Relaxed crystal structures

NdSbSe (P4/nmm), relaxed in r2SCAN+rVV10:
{"group": "P4/nmm", "origin": 2, "cell": {"a": 4.199, "c": 9.107}, "sites": [["Nd", "2c", 0.25, 0.25, 0.2956], ["Sb", "2a", 0.75, 0.25, 0], ["Se", "2c", 0.25, 0.25, 0.6271]]}

CoSbSe (P2/m), relaxed in r2SCAN+rVV10:
{"group": "P2/m", "cell": {"a": 5.274, "b": 3.525, "c": 6.038, "beta": 95.34}, "sites": [["Co", "1a", 0, 0, 0], ["Co", "1h", 0.5, 0.5, 0.5], ["Sb", "2m", 0.2178, 0, 0.6471], ["Se", "2n", 0.2671, 0.5, 0.1442]]}

CoSbSe (P2/m), relaxed in LDA:
{"group": "P2/m", "cell": {"a": 5.167, "b": 3.495, "c": 5.938, "beta": 95.22}, "sites": [["Co", "1a", 0, 0, 0], ["Co", "1h", 0.5, 0.5, 0.5], ["Sb", "2m", 0.2204, 0, 0.6487], ["Se", "2n", 0.2688, 0.5, 0.1424]]}

CeSbSe (P4/nmm), relaxed in r2SCAN+rVV10:
{"group": "P4/nmm", "origin": 2, "cell": {"a": 4.225, "c": 9.07}, "sites": [["Ce", "2c", 0.25, 0.25, 0.2969], ["Sb", "2a", 0.75, 0.25, 0], ["Se", "2c", 0.25, 0.25, 0.6303]]}

Tb2SbSe (Pmmn), relaxed in r2SCAN+rVV10:
{"group": "Pmmn", "origin": 2, "cell": {"a": 4.222, "b": 5.987, "c": 8.433}, "sites": [["Tb", "2a", 0.25, 0.25, 0.1169], ["Tb", "2a", 0.25, 0.25, 0.6338], ["Sb", "2b", 0.25, 0.75, 0.627], ["Se", "2b", 0.25, 0.75, 0.1218]]}

Y4Sb3Se (Cmmm), relaxed in r2SCAN+rVV10:
{"group": "Cmmm", "cell": {"a": 8.599, "b": 12.167, "c": 4.302}, "sites": [["Y", "4g", 0.2465, 0, 0], ["Y", "4j", 0, 0.2477, 0.5], ["Sb", "2c", 0.5, 0, 0.5], ["Sb", "4e", 0.25, 0.25, 0], ["Se", "2d", 0, 0, 0.5]]}

Nd3Sb2Se (Immm), relaxed in r2SCAN+rVV10:
{"group": "Immm", "cell": {"a": 4.412, "b": 6.247, "c": 13.211}, "sites": [["Nd", "2a", 0, 0, 0], ["Nd", "4i", 0, 0, 0.3382], ["Sb", "4j", 0.5, 0, 0.1686], ["Se", "2d", 0.5, 0, 0.5]]}
